Relaxed structures from a DFT study of an α-In2Se3-type monolayer of In2Se3; at -2% biaxial strain

They can include metastable forms, forms that only their symmetry keeps from distorting, and reference structures, such as a clean host or a free molecule. Many lattices were held, and may come from another functional.

A free-standing sheet (2 In and 3 Se atoms), relaxed in r2SCAN+rVV10:
5
Lattice="3.4212 -1.9752 0 3.4212 1.9752 0 0 0 21" pbc="T T F"
Se 5.474 0 7.298
In 0.912 0 8.633
Se 3.193 0 10.5
In 5.474 0 12.367
Se 0.912 0 13.702

A free-standing sheet (2 In and 3 Se atoms), relaxed in r2SCAN+rVV10:
5
Lattice="3.4212 -1.9752 0 3.4212 1.9752 0 0 0 21" pbc="T T F"
Se 0.01 0.001 7.08
In 2.292 0.002 8.368
Se 2.276 -0.001 10.873
In 4.554 -0.001 12.584
Se 6.834 0 13.932

A free-standing sheet (2 In and 3 Se atoms), relaxed in r2SCAN+rVV10:
5
Lattice="3.4212 -1.9752 0 3.4212 1.9752 0 0 0 21" pbc="T T F"
Se 5.568 0 7.257
In 0.987 0 8.583
Se 2.84 0 10.507
In 5.587 0 12.408
Se 0.983 0 13.745

A free-standing sheet (2 In and 3 Se atoms), relaxed in r2SCAN+rVV10:
5
Lattice="3.4212 -1.9752 0 3.4212 1.9752 0 0 0 21" pbc="T T F"
Se 2.737 0 7.074
In 5.018 0 8.362
Se 5.018 0 10.867
In 2.737 0 12.578
Se 0.456 0 13.925

A free-standing sheet (2 In and 3 Se atoms), relaxed in r2SCAN+rVV10:
5
Lattice="3.4212 -1.9752 0 3.4212 1.9752 0 0 0 21" pbc="T T F"
Se 5.545 -0.044 7.257
In 0.974 -0.082 8.588
Se 2.884 0.179 10.5
In 5.576 -0.013 12.412
Se 0.986 -0.039 13.743

A free-standing sheet (2 In and 3 Se atoms), relaxed in r2SCAN+rVV10 while held at one point of the path of reversal:
5
Lattice="3.4212 -1.9752 0 3.4212 1.9752 0 0 0 21" pbc="T T F"
Se 5.544 -0.047 7.261
In 0.973 -0.085 8.593
Se 2.885 0.182 10.505
In 5.576 -0.012 12.417
Se 0.987 -0.037 13.748

A free-standing sheet (2 In and 3 Se atoms), relaxed in r2SCAN+rVV10 while held at one point of the path of reversal:
5
Lattice="3.4212 -1.9752 0 3.4212 1.9752 0 0 0 21" pbc="T T F"
Se 5.457 -0.088 7.262
In 0.883 -0.062 8.59
Se 3.458 0.221 10.504
In 5.369 -0.058 12.417
Se 0.799 -0.015 13.75

A free-standing sheet (2 In and 3 Se atoms), relaxed in r2SCAN+rVV10:
5
Lattice="3.4212 -1.9752 0 3.4212 1.9752 0 0 0 21" pbc="T T F"
Se 5.018 0.79 7.074
In 3.877 -1.185 8.422
Se 2.737 0.79 10.133
In 2.737 0.79 12.638
Se 5.018 0.79 13.926

A free-standing sheet (2 In and 3 Se atoms), relaxed in r2SCAN:
5
Lattice="3.4398 -1.9859 0 3.4398 1.9859 0 0 0 21" pbc="T T F"
Se 5.504 0 7.303
In 0.917 0 8.628
Se 3.21 0 10.5
In 5.504 0 12.372
Se 0.917 0 13.697

A free-standing sheet (2 In and 3 Se atoms), relaxed in r2SCAN:
5
Lattice="3.4398 -1.9859 0 3.4398 1.9859 0 0 0 21" pbc="T T F"
Se 0.008 0.002 7.087
In 2.302 0.002 8.365
Se 2.29 -0.002 10.874
In 4.58 -0.001 12.586
Se 6.873 -0.001 13.925

A free-standing sheet (2 In and 3 Se atoms), relaxed in r2SCAN:
5
Lattice="3.4398 -1.9859 0 3.4398 1.9859 0 0 0 21" pbc="T T F"
Se 5.639 0 7.248
In 1.029 0 8.561
Se 2.82 0 10.519
In 5.599 0 12.421
Se 0.965 0 13.751

A free-standing sheet (2 In and 3 Se atoms), relaxed in r2SCAN:
5
Lattice="3.4398 -1.9859 0 3.4398 1.9859 0 0 0 21" pbc="T T F"
Se 2.752 0 7.081
In 5.045 0 8.358
Se 5.045 0 10.868
In 2.752 0 12.58
Se 0.459 0 13.918

A free-standing sheet (2 In and 3 Se atoms), relaxed in r2SCAN:
5
Lattice="3.4398 -1.9859 0 3.4398 1.9859 0 0 0 21" pbc="T T F"
Se 5.586 -0.039 7.253
In 0.989 -0.082 8.575
Se 2.873 0.195 10.5
In 5.611 -0.022 12.425
Se 0.993 -0.052 13.747

A free-standing sheet (2 In and 3 Se atoms), relaxed in r2SCAN while held at one point of the path of reversal:
5
Lattice="3.4398 -1.9859 0 3.4398 1.9859 0 0 0 21" pbc="T T F"
Se 5.586 -0.04 7.258
In 0.989 -0.083 8.58
Se 2.874 0.195 10.505
In 5.61 -0.022 12.43
Se 0.993 -0.051 13.752

A free-standing sheet (2 In and 3 Se atoms), relaxed in PBEsol:
5
Lattice="3.4149 -1.9716 0 3.4149 1.9716 0 0 0 21" pbc="T T F"
Se 5.464 0 7.309
In 0.911 0 8.649
Se 3.187 0 10.5
In 5.464 0 12.351
Se 0.911 0 13.691

A free-standing sheet (2 In and 3 Se atoms), relaxed in PBEsol:
5
Lattice="3.4149 -1.9716 0 3.4149 1.9716 0 0 0 21" pbc="T T F"
Se 0.007 0.001 7.083
In 2.284 0.001 8.379
Se 2.274 -0.001 10.89
In 4.548 -0.001 12.575
Se 6.824 0 13.93

A free-standing sheet (2 In and 3 Se atoms), relaxed in PBEsol:
5
Lattice="3.4149 -1.9716 0 3.4149 1.9716 0 0 0 21" pbc="T T F"
Se 5.546 0 7.27
In 0.972 0 8.602
Se 2.85 0 10.504
In 5.58 0 12.391
Se 0.988 0 13.733

A free-standing sheet (2 In and 3 Se atoms), relaxed in PBEsol:
5
Lattice="3.4149 -1.9716 0 3.4149 1.9716 0 0 0 21" pbc="T T F"
Se 2.732 0 7.077
In 5.009 0 8.373
Se 5.009 0 10.885
In 2.732 0 12.569
Se 0.455 0 13.922

A free-standing sheet (2 In and 3 Se atoms), relaxed in PBEsol:
5
Lattice="3.4149 -1.9716 0 3.4149 1.9716 0 0 0 21" pbc="T T F"
Se 5.53 -0.048 7.268
In 0.967 -0.083 8.606
Se 2.89 0.171 10.5
In 5.564 -0.007 12.394
Se 0.985 -0.033 13.732

A free-standing sheet (2 In and 3 Se atoms), relaxed in PBEsol while held at one point of the path of reversal:
5
Lattice="3.4149 -1.9716 0 3.4149 1.9716 0 0 0 21" pbc="T T F"
Se 5.528 -0.051 7.273
In 0.966 -0.087 8.61
Se 2.891 0.174 10.504
In 5.565 -0.005 12.399
Se 0.987 -0.031 13.736

A free-standing sheet (2 In and 3 Se atoms), relaxed in PBEsol while held at one point of the path of reversal:
5
Lattice="3.4149 -1.9716 0 3.4149 1.9716 0 0 0 21" pbc="T T F"
Se 5.451 -0.077 7.275
In 0.886 -0.051 8.61
Se 3.441 0.208 10.501
In 5.361 -0.06 12.399
Se 0.797 -0.02 13.737

A free-standing sheet (2 In and 3 Se atoms), relaxed in PBEsol:
5
Lattice="3.4149 -1.9716 0 3.4149 1.9716 0 0 0 21" pbc="T T F"
Se 5.009 0.789 7.076
In 3.87 -1.183 8.431
Se 2.732 0.789 10.116
In 2.732 0.789 12.627
Se 5.009 0.789 13.924

A free-standing sheet (2 In and 3 Se atoms), relaxed in LDA:
5
Lattice="3.3815 -1.9523 0 3.3815 1.9523 0 0 0 21" pbc="T T F"
Se 5.41 0 7.329
In 0.902 0 8.665
Se 3.156 0 10.5
In 5.41 0 12.335
Se 0.902 0 13.671

A free-standing sheet (2 In and 3 Se atoms), relaxed in LDA:
5
Lattice="3.3815 -1.9523 0 3.3815 1.9523 0 0 0 21" pbc="T T F"
Se 0 0 7.103
In 2.255 0 8.393
Se 2.254 -0.001 10.887
In 4.509 0 12.559
Se 3.381 -1.952 13.909

A free-standing sheet (2 In and 3 Se atoms), relaxed in LDA:
5
Lattice="3.3815 -1.9523 0 3.3815 1.9523 0 0 0 21" pbc="T T F"
Se 5.482 0 7.295
In 0.954 0 8.624
Se 2.841 0 10.502
In 5.524 0 12.371
Se 0.98 0 13.708

A free-standing sheet (2 In and 3 Se atoms), relaxed in LDA:
5
Lattice="3.3815 -1.9523 0 3.3815 1.9523 0 0 0 21" pbc="T T F"
Se 2.705 0 7.098
In 4.96 0 8.387
Se 4.96 0 10.881
In 2.705 0 12.553
Se 0.451 0 13.902

A free-standing sheet (2 In and 3 Se atoms), relaxed in LDA:
5
Lattice="3.3815 -1.9523 0 3.3815 1.9523 0 0 0 21" pbc="T T F"
Se 5.471 -0.047 7.293
In 0.953 -0.079 8.626
Se 2.878 0.16 10.5
In 5.505 -0.005 12.374
Se 0.973 -0.029 13.707

A free-standing sheet (2 In and 3 Se atoms), relaxed in LDA while held at one point of the path of reversal:
5
Lattice="3.3815 -1.9523 0 3.3815 1.9523 0 0 0 21" pbc="T T F"
Se 5.469 -0.052 7.297
In 0.952 -0.085 8.631
Se 2.879 0.165 10.505
In 5.506 -0.003 12.379
Se 0.974 -0.026 13.712

A free-standing sheet (2 In and 3 Se atoms), relaxed in LDA while held at one point of the path of reversal:
5
Lattice="3.3815 -1.9523 0 3.3815 1.9523 0 0 0 21" pbc="T T F"
Se 5.401 -0.067 7.3
In 0.88 -0.044 8.632
Se 3.393 0.193 10.5
In 5.312 -0.059 12.378
Se 0.794 -0.023 13.712

A free-standing sheet (2 In and 3 Se atoms), relaxed in LDA:
5
Lattice="3.3815 -1.9523 0 3.3815 1.9523 0 0 0 21" pbc="T T F"
Se 4.96 0.781 7.097
In 3.832 -1.171 8.447
Se 2.705 0.781 10.119
In 2.705 0.781 12.613
Se 4.96 0.781 13.903
